Relaxed structures from a DFT study of interstitial C in HfZrO4 (P21)

They can include metastable forms and reference structures, such as a clean host or a free molecule. Learned potentials proposed many of the starting structures, and made any amorphous part.

A periodic cell (CHf16O64Zr16, charge +4), relaxed in HSE06:
97
Lattice="-0.0046 0 10.5321 10.0993 0 5.2652 -0.0023 10.1551 5.266" pbc="T T T"
O 2.301 0.603 1.837
Zr 1.131 2.664 2.54
O 2.884 3.252 3.353
O 0.171 6.342 3.848
O 0.246 1.292 3.865
O 5.297 1.27 3.899
O 0.204 3.839 4.038
O 2.845 5.859 4.523
O 2.862 0.726 4.586
O 7.961 0.735 4.57
Hf 3.892 2.556 5.117
Hf 1.182 5.101 5.432
Hf 6.308 0.005 5.502
O 2.195 3.291 5.975
O 7.268 3.286 5.97
O 2.136 8.4 5.98
O 4.891 1.267 6.488
O 9.969 1.279 6.52
O 4.868 6.385 6.453
O 4.88 3.827 6.645
O 7.236 0.733 7.232
O 7.222 5.812 7.168
O 2.194 5.853 7.165
O 2.203 0.746 7.277
Zr 1.166 2.555 7.71
Zr 6.265 2.572 7.713
Zr 1.185 7.621 7.73
Zr 6.233 7.589 7.74
Zr 8.912 5.097 8.034
Zr 3.904 5.157 7.979
Zr 8.937 0.035 8.124
Zr 4.011 9.981 8.403
O 7.97 3.243 8.601
O 2.893 3.293 8.577
O 7.846 8.38 8.624
O 2.894 8.261 8.685
O 0.185 1.227 9.117
O 0.231 6.353 9.135
O 5.223 6.39 9.115
O 5.111 1.354 9.197
O 5.35 3.929 9.226
O 0.214 3.794 9.317
O 0.216 8.905 9.323
O 5.246 8.843 9.478
O 7.906 5.804 9.79
O 7.944 0.764 9.851
O 2.942 5.679 9.852
O 2.799 0.774 10.227
Hf 3.953 2.879 10.214
Hf 8.934 2.576 10.372
Hf 8.844 7.543 10.361
Hf 3.852 7.503 10.455
Hf 1.196 5.059 10.703
Hf 6.277 5.107 10.732
Hf 1.166 10.152 10.757
O 2.219 3.25 11.278
O 7.256 3.294 11.263
O 7.236 8.337 11.281
O 2.207 8.368 11.28
C 3.143 0.866 11.454
O 4.323 1.248 11.771
O 9.888 1.278 11.765
O 4.9 6.317 11.784
O 9.922 6.365 11.754
O 4.909 3.785 11.907
O 9.923 3.83 11.926
O 9.848 8.889 11.946
O 4.892 8.869 12.013
O 7.047 0.758 12.427
O 2.212 5.831 12.43
O 7.275 5.815 12.453
Zr 1.183 7.603 13.002
Zr 6.272 7.598 13.049
Zr 6.32 2.622 13.075
Zr 8.834 0.003 13.292
Zr 3.875 5.074 13.342
Zr 8.97 5.106 13.339
Zr 3.938 10.13 13.259
O 7.962 3.274 13.898
O 7.902 8.413 13.946
O 2.791 8.477 13.949
O 5.217 6.362 14.396
O 0.04 8.832 14.544
O 5.25 3.82 14.574
O 5.19 8.906 14.616
O 7.925 5.845 15.065
Hf 3.82 7.622 15.631
Hf 8.981 7.605 15.63
Hf 8.962 2.549 15.653
Hf 6.243 5.101 15.948
Hf 0.848 9.999 15.898
Hf 6.344 10.026 15.916
O 7.284 8.36 16.516
O 9.932 6.344 17.007
O 9.931 3.831 17.202
O 9.919 8.894 17.222
O 4.896 8.959 17.277

A periodic cell (CHf16O64Zr16, charge +3, net moment 1 μB), relaxed in HSE06:
97
Lattice="-0.0046 0 10.5321 10.0993 0 5.2652 -0.0023 10.1551 5.266" pbc="T T T"
O 2.309 0.734 1.798
Zr 1.144 2.639 2.498
O 2.861 3.271 3.355
O 0.216 1.288 3.851
O 5.25 1.267 3.867
O 0.157 6.348 3.853
O 0.184 3.832 4.037
O 2.833 5.849 4.54
O 2.838 0.723 4.567
O 7.927 0.74 4.566
Hf 3.866 2.545 5.106
Hf 1.161 5.094 5.43
Hf 1.152 0 5.479
Hf 6.266 0.002 5.482
O 2.171 3.28 5.975
O 7.237 3.277 5.967
O 2.117 8.382 5.984
O 4.861 1.261 6.472
O 9.928 1.281 6.511
O 4.847 6.355 6.463
O 4.853 3.812 6.655
O 7.211 0.726 7.22
O 2.164 5.834 7.173
O 7.213 5.798 7.168
O 2.177 0.738 7.274
Zr 1.148 2.56 7.714
Zr 6.229 2.559 7.721
Zr 1.157 7.619 7.728
Zr 6.239 7.573 7.749
Zr 3.874 5.136 8.002
Zr 8.905 5.09 8.046
Zr 8.906 0.03 8.116
Zr 3.953 9.992 8.315
O 7.934 3.248 8.602
O 2.864 3.281 8.592
O 7.857 8.376 8.624
O 2.866 8.275 8.665
O 0.167 1.243 9.121
O 0.196 6.355 9.13
O 5.207 6.376 9.122
O 5.126 1.338 9.154
O 0.181 3.804 9.315
O 5.291 3.901 9.255
O 0.192 8.905 9.327
O 5.212 8.856 9.449
O 7.911 0.75 9.849
O 2.896 5.726 9.843
O 7.885 5.814 9.796
O 2.823 0.757 10.129
Hf 3.903 2.814 10.263
Hf 8.913 2.568 10.361
Hf 3.84 7.532 10.439
Hf 8.845 7.564 10.362
Hf 1.166 5.079 10.699
Hf 6.243 5.101 10.721
O 2.188 3.295 11.264
O 7.223 3.278 11.252
O 7.214 8.337 11.267
O 2.189 8.37 11.274
C 3.273 0.598 11.392
O 4.465 1.213 11.682
O 9.875 1.28 11.757
O 4.87 6.326 11.775
O 9.897 6.365 11.752
O 4.876 3.793 11.919
O 9.896 3.828 11.926
O 9.848 8.9 11.944
O 4.873 8.874 12.014
O 7.072 0.763 12.447
O 2.181 5.832 12.439
O 7.237 5.804 12.454
Zr 1.169 7.614 13.006
Zr 6.245 7.601 13.044
Zr 6.279 2.612 13.064
Zr 8.834 0.007 13.298
Zr 3.848 5.085 13.344
Zr 8.936 5.107 13.337
Zr 3.907 10.133 13.283
O 7.926 3.278 13.893
O 2.804 8.428 13.935
O 7.903 8.38 13.914
O 5.2 6.362 14.399
O 5.226 3.817 14.578
O 0.06 8.855 14.561
O 5.182 8.907 14.632
O 7.9 5.838 15.072
Hf 8.926 2.553 15.647
Hf 3.816 7.622 15.649
Hf 8.946 7.614 15.633
Hf 0.882 10.049 15.915
Hf 6.219 5.088 15.953
Hf 6.281 10.072 15.953
O 7.275 8.381 16.512
O 9.905 6.351 17.011
O 9.907 3.828 17.201
O 9.909 8.899 17.226
O 4.934 8.88 17.294

A periodic cell (CHf16O64Zr16, charge +2), relaxed in HSE06:
97
Lattice="-0.0046 0 10.5321 10.0993 0 5.2652 -0.0023 10.1551 5.266" pbc="T T T"
O 2.139 0.729 1.864
Zr 1.145 2.578 2.5
Zr 3.834 0.024 2.79
O 2.885 3.225 3.309
O 0.173 1.279 3.867
O 5.212 1.268 3.855
O 0.222 6.393 3.888
O 0.202 3.836 4.072
O 2.84 0.727 4.541
O 7.885 0.772 4.543
O 3.014 5.661 4.574
Hf 3.87 2.551 5.081
Hf 1.153 0.029 5.438
Hf 6.211 0.025 5.42
Hf 1.224 5.101 5.458
O 2.221 7.727 5.82
O 7.228 3.233 6.005
O 2.178 3.257 5.958
O 4.83 1.277 6.489
O 9.777 1.381 6.541
O 4.949 6.257 6.529
O 4.872 3.776 6.696
O 2.152 0.727 7.196
O 7.169 0.688 7.21
O 7.258 5.788 7.207
O 2.13 5.703 7.268
Zr 1.188 2.602 7.71
Zr 6.237 2.542 7.77
Zr 1.107 7.591 7.83
Zr 6.239 7.612 7.778
Zr 3.894 0.114 8.024
Zr 8.909 0.023 8.056
Zr 3.862 5.051 8.093
Zr 8.919 5.091 8.109
O 2.88 3.274 8.616
O 7.929 3.28 8.625
O 2.832 8.34 8.567
O 7.915 8.349 8.588
O 5.218 1.278 9.131
O 0.108 1.376 9.092
O 0.153 6.37 9.149
O 5.221 6.354 9.137
O 5.237 3.814 9.338
O 0.183 3.86 9.309
O 0.17 8.897 9.331
O 5.209 8.895 9.313
O 7.89 0.727 9.818
O 2.815 0.854 9.752
O 2.845 5.833 9.85
O 7.916 5.852 9.836
Hf 3.859 2.56 10.375
Hf 8.921 2.552 10.371
Hf 3.861 7.618 10.358
Hf 8.931 7.649 10.364
Hf 1.043 0.32 10.631
Hf 1.168 5.077 10.711
Hf 6.233 5.082 10.704
O 2.154 3.279 11.243
O 7.245 8.393 11.221
O 7.24 3.279 11.252
O 2.196 8.378 11.342
O 4.829 1.255 11.734
O 9.899 1.294 11.749
O 4.86 6.365 11.739
O 9.908 6.392 11.761
O 4.87 3.802 11.941
O 9.917 3.84 11.928
O 4.809 8.893 11.944
O 10.05 8.947 11.903
O 7.169 0.697 12.432
O 7.227 5.831 12.435
O 2.164 5.852 12.482
Zr 1.021 7.612 12.895
Zr 6.246 7.65 12.929
Zr 6.209 2.539 12.997
Zr 8.866 0.051 13.307
Zr 3.853 5.038 13.306
Zr 8.905 5.096 13.304
O 7.945 8.322 13.839
O 7.894 3.293 13.872
O 2.665 8.357 14.319
O 5.338 6.31 14.361
O 5.197 8.88 14.509
O 0.105 8.968 14.527
O 5.245 3.791 14.585
O 7.941 5.768 15.111
C 2.064 8.641 15.476
Hf 8.891 2.616 15.604
Hf 4.22 7.4 15.634
Hf 8.856 7.629 15.609
Hf 6.297 4.981 15.989
Hf 6.194 10.152 15.953
O 7.13 8.298 16.456
O 9.896 6.394 17.021
O 9.909 3.873 17.217
O 4.793 8.835 17.176
O 9.822 8.911 17.152

A periodic cell (CHf16O64Zr16, charge +1, net moment 1 μB), relaxed in HSE06:
97
Lattice="-0.0046 0 10.5321 10.0993 0 5.2652 -0.0023 10.1551 5.266" pbc="T T T"
O 2.144 0.737 1.862
Zr 1.159 2.579 2.487
Zr 3.836 0.023 2.777
O 2.906 3.196 3.29
O 5.211 1.27 3.846
O 0.177 1.29 3.86
O 0.194 6.401 3.881
O 0.212 3.852 4.067
O 2.845 0.718 4.539
O 7.88 0.779 4.547
O 3.047 5.571 4.588
Hf 3.867 2.559 5.077
Hf 1.156 0.031 5.433
Hf 6.208 0.025 5.423
Hf 1.231 5.147 5.459
O 2.071 7.506 5.758
O 2.17 3.245 5.948
O 7.229 3.255 5.993
O 4.831 1.276 6.486
O 9.804 1.362 6.522
O 4.92 6.271 6.544
O 4.872 3.784 6.689
O 2.151 0.717 7.188
O 7.182 0.701 7.205
O 7.246 5.789 7.204
O 2.093 5.641 7.311
Zr 1.196 2.607 7.708
Zr 6.24 2.546 7.755
Zr 1.113 7.573 7.796
Zr 6.239 7.614 7.779
Zr 3.883 0.098 8.05
Zr 8.918 0.023 8.056
Zr 3.864 5.06 8.097
Zr 8.917 5.097 8.102
O 2.837 8.327 8.535
O 2.893 3.281 8.609
O 7.935 3.278 8.619
O 7.905 8.357 8.597
O 5.224 1.286 9.124
O 0.116 1.376 9.094
O 0.153 6.376 9.15
O 5.222 6.362 9.147
O 5.244 3.822 9.33
O 0.184 3.863 9.316
O 0.174 8.901 9.322
O 5.201 8.898 9.329
O 2.802 0.905 9.718
O 7.899 0.734 9.819
O 7.908 5.857 9.833
O 2.849 5.84 9.857
Hf 3.864 2.57 10.368
Hf 8.935 2.568 10.37
Hf 3.856 7.625 10.364
Hf 8.94 7.666 10.367
Hf 1.084 0.271 10.617
Hf 1.165 5.095 10.717
Hf 6.234 5.094 10.708
O 2.165 3.304 11.241
O 7.246 3.286 11.243
O 7.245 8.395 11.233
O 2.184 8.374 11.32
O 4.828 1.255 11.724
O 9.899 1.299 11.745
O 4.853 6.37 11.742
O 9.846 6.376 11.785
O 4.877 3.806 11.937
O 9.921 3.842 11.926
O 10.049 8.94 11.906
O 4.811 8.894 11.958
O 7.171 0.704 12.435
O 2.157 5.846 12.495
O 7.201 5.817 12.454
Zr 1.032 7.634 12.928
Zr 6.216 2.54 12.993
Zr 6.231 7.648 12.956
Zr 8.877 0.055 13.316
Zr 3.857 5.047 13.308
Zr 8.903 5.095 13.309
O 7.937 8.332 13.846
O 7.907 3.277 13.862
O 2.642 8.314 14.228
O 5.304 6.342 14.377
O 5.193 8.895 14.537
O 0.089 8.995 14.533
O 5.263 3.793 14.574
O 7.927 5.782 15.107
Hf 8.898 2.61 15.608
Hf 8.87 7.635 15.613
C 2.24 8.628 15.561
Hf 4.138 7.438 15.666
Hf 6.27 5.012 15.982
Hf 6.203 10.152 15.955
O 7.156 8.311 16.466
O 9.888 6.39 17.023
O 9.911 3.866 17.213
O 4.832 8.839 17.212
O 9.833 8.917 17.159

A periodic cell (CHf16O64Zr16), relaxed in HSE06:
97
Lattice="-0.0046 0 10.5321 10.0993 0 5.2652 -0.0023 10.1551 5.266" pbc="T T T"
O 2 0.387 1.925
Zr 1.113 2.387 2.37
Zr 3.84 0.099 2.802
C 3.219 2.417 2.989
O 2.676 3.536 3.37
O 0.207 6.332 3.83
O 0.171 1.249 3.861
O 5.433 1.253 3.981
O 0.156 3.803 4.074
O 7.998 0.681 4.577
O 2.872 0.805 4.573
Hf 4.013 2.52 5.174
Hf 1.165 0 5.436
Hf 1.209 5.07 5.415
O 2.254 3.276 5.949
O 2.144 8.252 5.898
O 7.236 3.251 5.958
O 9.884 1.252 6.441
O 4.889 1.274 6.524
O 4.88 6.365 6.475
O 4.924 3.826 6.71
O 2.188 0.715 7.182
O 7.232 0.694 7.203
O 2.188 5.789 7.186
O 7.251 5.808 7.19
Zr 1.205 2.542 7.712
Zr 1.2 7.642 7.705
Zr 6.221 7.649 7.73
Zr 6.261 2.539 7.762
Zr 3.884 0.006 8.073
Zr 3.879 5.096 8.067
Zr 8.952 5.062 8.056
O 2.901 3.253 8.596
O 7.937 3.252 8.604
O 2.884 8.343 8.603
O 7.922 8.334 8.599
O 0.202 1.272 9.089
O 5.235 1.292 9.136
O 0.198 6.354 9.101
O 5.247 6.367 9.118
O 0.2 3.813 9.292
O 5.249 3.827 9.341
O 0.193 8.883 9.315
O 5.217 8.918 9.302
O 2.874 0.714 9.844
O 7.908 0.738 9.818
O 2.881 5.806 9.821
O 7.925 5.791 9.82
Hf 3.879 2.549 10.347
Hf 3.879 7.64 10.334
Hf 8.942 7.592 10.341
Hf 8.916 2.546 10.371
Hf 6.238 0.011 10.71
Hf 1.187 5.062 10.692
Hf 6.251 5.088 10.703
Hf 6.274 10.143 10.701
O 2.163 3.222 11.203
O 7.245 8.309 11.216
O 2.206 8.379 11.225
O 7.22 3.282 11.251
O 9.922 1.272 11.728
O 9.925 6.322 11.72
O 4.891 6.392 11.744
O 4.869 1.288 11.75
O 9.944 3.798 11.938
O 4.887 8.91 11.932
O 9.875 8.851 11.903
O 4.809 3.84 11.975
O 2.223 5.834 12.42
O 7.227 0.734 12.46
O 7.226 5.798 12.468
Zr 6.183 2.556 13.033
Zr 1.201 7.62 12.977
Zr 6.265 7.665 12.982
Zr 8.914 0.005 13.319
Zr 8.941 5.082 13.314
Zr 3.956 5.268 13.321
Zr 8.926 10.133 13.326
O 2.911 8.329 13.849
O 7.913 3.256 13.868
O 7.948 8.331 13.876
O 5.291 6.42 14.404
O 0.189 8.857 14.54
O 5.203 3.88 14.589
O 5.255 8.926 14.579
O 7.945 5.796 15.095
O 2.893 5.853 15.071
Hf 8.923 2.545 15.591
Hf 3.892 7.649 15.641
Hf 8.94 7.606 15.628
Hf 1.157 10.098 15.913
Hf 6.265 5.094 15.991
O 7.238 8.355 16.497
O 9.948 6.351 16.995
O 9.898 3.813 17.159
O 4.84 8.922 17.206
O 9.927 8.889 17.189

A periodic cell (CHf16O64Zr16, charge -1, net moment 1 μB), relaxed in HSE06:
97
Lattice="-0.0046 0 10.5321 10.0993 0 5.2652 -0.0023 10.1551 5.266" pbc="T T T"
O 2.315 1.058 1.907
Zr 1.118 2.737 2.474
O 2.847 3.32 3.373
O 0.176 6.4 3.849
O 5.249 1.292 3.888
O 0.222 1.367 3.869
O 0.171 3.891 4.054
O 2.919 0.73 4.631
O 7.921 0.738 4.556
O 2.882 5.808 4.562
Hf 3.882 2.549 5.101
Hf 1.185 0.033 5.408
Hf 6.233 0.022 5.447
Hf 1.192 5.127 5.463
O 2.109 8.222 5.833
O 2.182 3.278 5.973
O 7.226 3.275 5.962
O 4.868 1.29 6.5
O 9.933 1.356 6.477
O 4.863 6.353 6.475
O 4.877 3.824 6.698
O 2.148 0.712 7.204
O 7.251 0.72 7.182
O 2.168 5.776 7.21
O 7.214 5.822 7.18
C 1.738 10.031 7.618
Zr 6.239 2.539 7.743
Zr 1.18 2.563 7.727
Zr 6.209 7.631 7.725
Zr 1.24 7.746 7.689
Zr 9.027 0.038 8.023
Zr 3.856 0.015 8.071
Zr 3.864 5.101 8.087
Zr 8.896 5.145 8.072
Zr 3.848 10.023 8.126
O 2.88 3.232 8.609
O 7.935 3.283 8.59
O 3.071 8 8.568
O 7.922 8.331 8.58
O 0.155 1.313 9.105
O 5.217 1.276 9.116
O 5.287 6.328 9.145
O 0.212 6.412 9.113
O 5.23 3.793 9.348
O 0.189 3.851 9.313
O 0.134 8.917 9.34
O 5.252 8.893 9.327
O 7.93 0.767 9.8
O 7.919 5.784 9.839
O 2.842 0.694 9.861
O 2.922 5.727 9.888
Hf 8.892 7.628 10.342
Hf 3.849 2.533 10.389
Hf 8.918 2.573 10.358
Hf 3.903 7.577 10.398
Hf 6.238 0.026 10.678
Hf 1.164 5.141 10.678
Hf 6.226 5.064 10.715
O 2.169 3.346 11.246
O 7.231 3.268 11.237
O 2.178 8.347 11.178
O 7.151 8.302 11.189
O 4.9 1.278 11.72
O 9.908 1.301 11.728
O 4.866 6.33 11.771
O 9.928 6.382 11.752
O 9.702 8.871 11.804
O 9.916 3.841 11.938
O 4.854 8.908 11.948
O 4.859 3.802 11.966
O 7.225 0.716 12.45
O 2.144 5.812 12.471
O 7.234 5.804 12.459
Zr 6.216 2.524 13.009
Zr 6.247 7.644 12.991
Zr 1.172 7.657 12.982
Zr 8.923 0.028 13.313
Zr 3.857 5.096 13.341
Zr 8.945 5.131 13.323
O 2.898 8.321 13.828
O 7.921 3.276 13.861
O 7.922 8.355 13.857
O 5.237 6.364 14.39
O 0.176 8.922 14.535
O 5.226 3.829 14.591
O 5.242 8.905 14.575
O 7.92 5.818 15.092
Hf 8.91 2.566 15.601
Hf 3.887 7.616 15.603
Hf 8.902 7.641 15.617
Hf 6.222 5.08 15.965
Hf 1.104 10.112 15.969
O 7.222 8.367 16.499
O 9.899 6.407 17.01
O 9.872 3.903 17.179
O 4.841 8.884 17.174
O 9.92 8.928 17.19

A periodic cell (CHf16O64Zr16, charge -2), relaxed in HSE06:
97
Lattice="-0.0046 0 10.5321 10.0993 0 5.2652 -0.0023 10.1551 5.266" pbc="T T T"
O 2.097 0.537 2.074
Zr 1.147 2.519 2.435
Zr 3.887 0.008 2.859
O 2.872 3.022 3.45
O 0.191 6.409 3.846
O 0.188 1.309 3.917
O 5.276 1.273 3.915
O 0.2 3.864 4.04
O 7.92 0.767 4.581
O 2.93 0.678 4.662
Hf 3.907 2.534 5.167
Hf 1.197 5.112 5.423
Hf 6.256 0.007 5.472
Hf 1.18 0.063 5.462
O 2.182 8.311 5.932
O 2.199 3.292 6.002
O 7.224 3.258 5.961
O 4.881 1.271 6.534
O 4.835 6.352 6.483
O 9.822 1.268 6.556
O 4.88 3.829 6.692
O 7.211 0.721 7.232
O 2.182 5.813 7.161
O 7.196 5.797 7.194
O 2.164 0.752 7.253
Zr 6.252 2.574 7.749
Zr 6.229 7.631 7.744
Zr 1.226 7.671 7.718
Zr 1.193 2.602 7.769
Zr 3.89 0.013 8.089
Zr 8.914 0.018 8.1
Zr 3.869 5.108 8.089
Zr 8.915 5.135 8.065
O 2.919 3.252 8.615
O 7.944 3.278 8.617
O 2.913 8.351 8.601
O 7.939 8.361 8.608
O 5.231 6.365 9.113
O 0.125 6.452 9.067
O 0.188 1.327 9.162
O 5.287 1.295 9.159
O 5.254 3.844 9.329
O 0.23 3.903 9.322
O 0.182 8.939 9.344
O 5.253 8.893 9.357
O 2.789 5.976 9.722
O 7.926 5.846 9.822
O 2.981 0.58 9.86
O 7.926 0.736 9.869
Hf 3.886 2.519 10.4
Hf 8.956 2.573 10.378
Hf 3.858 7.637 10.39
Hf 8.942 7.66 10.378
Hf 6.203 0.011 10.723
Hf 6.256 5.081 10.709
Hf 1.132 5.298 10.71
Hf 1.223 0.069 10.756
O 1.874 2.458 11
O 2.169 8.443 11.227
O 7.259 8.371 11.245
O 7.308 3.282 11.263
C 2.399 3.747 11.47
O 4.877 6.324 11.687
O 9.926 6.381 11.722
O 4.837 1.274 11.809
O 9.908 1.338 11.798
O 9.942 3.859 11.946
O 5.059 3.789 11.981
O 4.875 8.875 11.969
O 9.933 8.911 11.96
O 2.196 6.082 12.374
O 7.218 0.717 12.479
O 7.254 5.822 12.451
Zr 6.193 7.575 13.023
Zr 1.167 7.726 13.011
Zr 6.288 2.54 13.066
Zr 3.588 4.752 13.081
Zr 8.94 5.127 13.324
Zr 8.924 0.058 13.37
O 7.973 3.284 13.897
O 2.885 8.353 13.862
O 7.9 8.351 13.875
O 5.301 6.378 14.436
O 5.202 3.8 14.589
O 5.236 8.899 14.601
O 0.19 8.966 14.626
O 2.855 5.739 14.993
O 7.93 5.814 15.11
Hf 3.871 7.561 15.56
Hf 8.887 7.672 15.613
Hf 8.973 2.605 15.663
Hf 6.189 5.101 15.929
O 7.219 8.363 16.51
O 9.832 6.454 17.054
O 9.856 3.868 17.176
O 4.878 8.899 17.239
O 9.903 8.975 17.22

A periodic cell (CHf16O64Zr16, charge +4), relaxed in DD-RSH-CAM:
97
Lattice="-0.0046 0 10.5321 10.0993 0 5.2652 -0.0023 10.1551 5.266" pbc="T T T"
O 2.328 0.609 1.838
Zr 1.132 2.656 2.547
O 2.866 3.278 3.367
O 0.227 1.282 3.849
O 0.154 6.328 3.827
O 5.286 1.264 3.887
O 0.199 3.825 4.043
O 7.939 0.758 4.549
O 2.85 0.74 4.579
Hf 3.888 2.546 5.118
Hf 1.186 5.086 5.429
O 2.21 3.305 5.991
O 7.281 3.302 5.988
O 2.157 8.408 5.995
O 4.879 6.372 6.434
O 4.905 1.261 6.474
O 9.986 1.277 6.503
O 4.891 3.819 6.655
O 7.242 5.832 7.145
O 2.216 5.875 7.14
O 7.263 0.765 7.213
O 2.219 0.77 7.271
Zr 1.166 2.546 7.711
Zr 6.261 2.566 7.719
Zr 1.19 7.61 7.73
Zr 6.242 7.573 7.749
Zr 8.907 5.085 8.029
Zr 3.901 5.151 7.971
Zr 8.931 0.028 8.118
Zr 4.009 9.966 8.41
O 2.872 3.311 8.592
O 7.947 3.269 8.617
O 7.822 8.405 8.644
O 2.869 8.278 8.7
O 0.18 1.214 9.104
O 0.215 6.341 9.112
O 5.198 6.391 9.09
O 5.093 1.352 9.171
O 5.331 3.928 9.238
O 0.2 3.784 9.329
O 0.202 8.902 9.338
O 5.218 8.846 9.509
O 7.924 0.78 9.833
O 2.916 5.702 9.828
O 7.88 5.829 9.76
O 2.788 0.794 10.248
Hf 3.944 2.866 10.211
Hf 8.931 2.565 10.371
Hf 8.842 7.534 10.368
Hf 3.839 7.485 10.457
Hf 1.199 5.05 10.701
Hf 6.287 5.087 10.728
Hf 1.175 10.137 10.761
Hf 6.314 10.153 10.774
O 2.231 3.273 11.291
O 7.278 3.31 11.286
O 2.227 8.389 11.304
O 7.261 8.358 11.302
C 3.144 0.863 11.461
O 9.937 6.358 11.736
O 4.32 1.22 11.751
O 9.903 1.272 11.75
O 4.918 6.303 11.764
O 4.919 3.762 11.912
O 9.935 3.82 11.939
O 4.914 8.855 12.044
O 9.873 8.886 11.965
O 7.062 0.775 12.414
O 7.302 5.844 12.427
O 2.238 5.863 12.408
Zr 1.186 7.597 13.009
Zr 6.325 2.612 13.089
Zr 6.28 7.585 13.055
Zr 3.94 10.119 13.249
Zr 3.87 5.065 13.328
Zr 8.967 5.098 13.327
O 7.942 3.302 13.913
O 7.876 8.444 13.964
O 2.769 8.502 13.966
O 5.204 6.349 14.375
O 5.238 3.812 14.575
O 0.024 8.824 14.564
O 5.169 8.903 14.646
O 2.819 5.87 15.028
O 7.905 5.865 15.04
Hf 3.809 7.601 15.622
Hf 8.977 7.593 15.627
Hf 8.951 2.534 15.654
Hf 6.248 5.085 15.939
Hf 0.862 9.99 15.898
Hf 6.358 10.003 15.924
O 7.313 8.371 16.544
O 9.947 6.341 16.99
O 9.942 3.823 17.218
O 9.934 8.885 17.241
O 4.924 8.945 17.31
Zr 8.832 10.147 18.559

A periodic cell (CHf16O64Zr16, charge +3, net moment 1 μB), relaxed in DD-RSH-CAM:
97
Lattice="-0.0046 0 10.5321 10.0993 0 5.2652 -0.0023 10.1551 5.266" pbc="T T T"
O 2.351 0.735 1.789
Zr 1.147 2.626 2.506
O 2.842 3.294 3.368
O 0.196 1.277 3.833
O 0.139 6.334 3.832
O 5.24 1.262 3.853
O 0.176 3.817 4.045
O 7.908 0.761 4.547
O 2.811 5.861 4.514
O 2.822 0.74 4.559
Hf 3.862 2.535 5.106
Hf 1.165 5.078 5.428
O 2.188 3.295 5.991
O 7.255 3.297 5.984
O 2.127 8.38 5.994
O 4.859 6.345 6.445
O 4.878 1.255 6.455
O 9.951 1.277 6.494
O 4.867 3.805 6.668
O 7.234 5.821 7.145
O 7.239 0.758 7.201
O 2.184 5.856 7.152
O 2.195 0.763 7.265
Zr 1.152 2.549 7.716
Zr 6.228 2.552 7.724
Zr 1.161 7.607 7.73
Zr 6.245 7.559 7.757
Zr 3.871 5.13 7.993
Zr 8.9 5.075 8.039
Zr 8.901 0.021 8.111
Zr 3.951 9.98 8.325
O 2.844 3.302 8.607
O 7.912 3.276 8.62
O 7.831 8.402 8.643
O 2.84 8.293 8.682
O 0.161 1.228 9.105
O 5.113 1.338 9.121
O 0.178 6.343 9.108
O 5.186 6.375 9.098
O 0.167 3.793 9.33
O 5.273 3.902 9.268
O 0.174 8.899 9.346
O 5.183 8.859 9.484
O 7.89 0.767 9.833
O 2.871 5.75 9.819
O 7.862 5.838 9.768
O 2.82 0.776 10.135
Hf 3.893 2.802 10.262
Hf 8.908 2.554 10.362
Hf 3.827 7.516 10.442
Hf 8.842 7.555 10.368
Hf 1.17 5.069 10.697
Hf 6.252 5.084 10.717
Hf 1.157 10.14 10.747
Hf 6.273 10.147 10.754
O 2.204 3.319 11.281
O 7.245 3.299 11.274
O 2.207 8.391 11.297
O 7.237 8.356 11.288
C 3.282 0.593 11.382
O 4.475 1.183 11.649
O 9.892 1.274 11.742
O 9.91 6.356 11.734
O 4.888 6.313 11.756
O 4.885 3.773 11.927
O 9.91 3.818 11.942
O 4.894 8.863 12.048
O 9.868 8.896 11.964
O 7.088 0.781 12.436
O 7.262 5.832 12.431
O 2.208 5.866 12.418
Zr 1.171 7.605 13.013
Zr 6.283 2.603 13.075
Zr 6.253 7.588 13.051
Zr 3.844 5.075 13.332
Zr 8.933 5.096 13.328
Zr 3.907 10.126 13.276
O 7.907 3.303 13.908
O 7.877 8.409 13.932
O 2.78 8.456 13.954
O 5.185 6.351 14.377
O 5.214 3.809 14.582
O 0.041 8.847 14.581
O 5.158 8.906 14.663
O 7.878 5.859 15.047
Hf 8.918 2.537 15.65
Hf 3.804 7.601 15.643
Hf 8.938 7.601 15.63
Hf 6.223 5.074 15.946
Hf 0.897 10.037 15.914
Hf 6.286 10.056 15.964
O 7.297 8.395 16.537
O 9.921 6.346 16.992
O 9.922 3.817 17.22
O 9.923 8.889 17.247
O 4.952 8.872 17.329
Zr 8.83 10.152 18.563
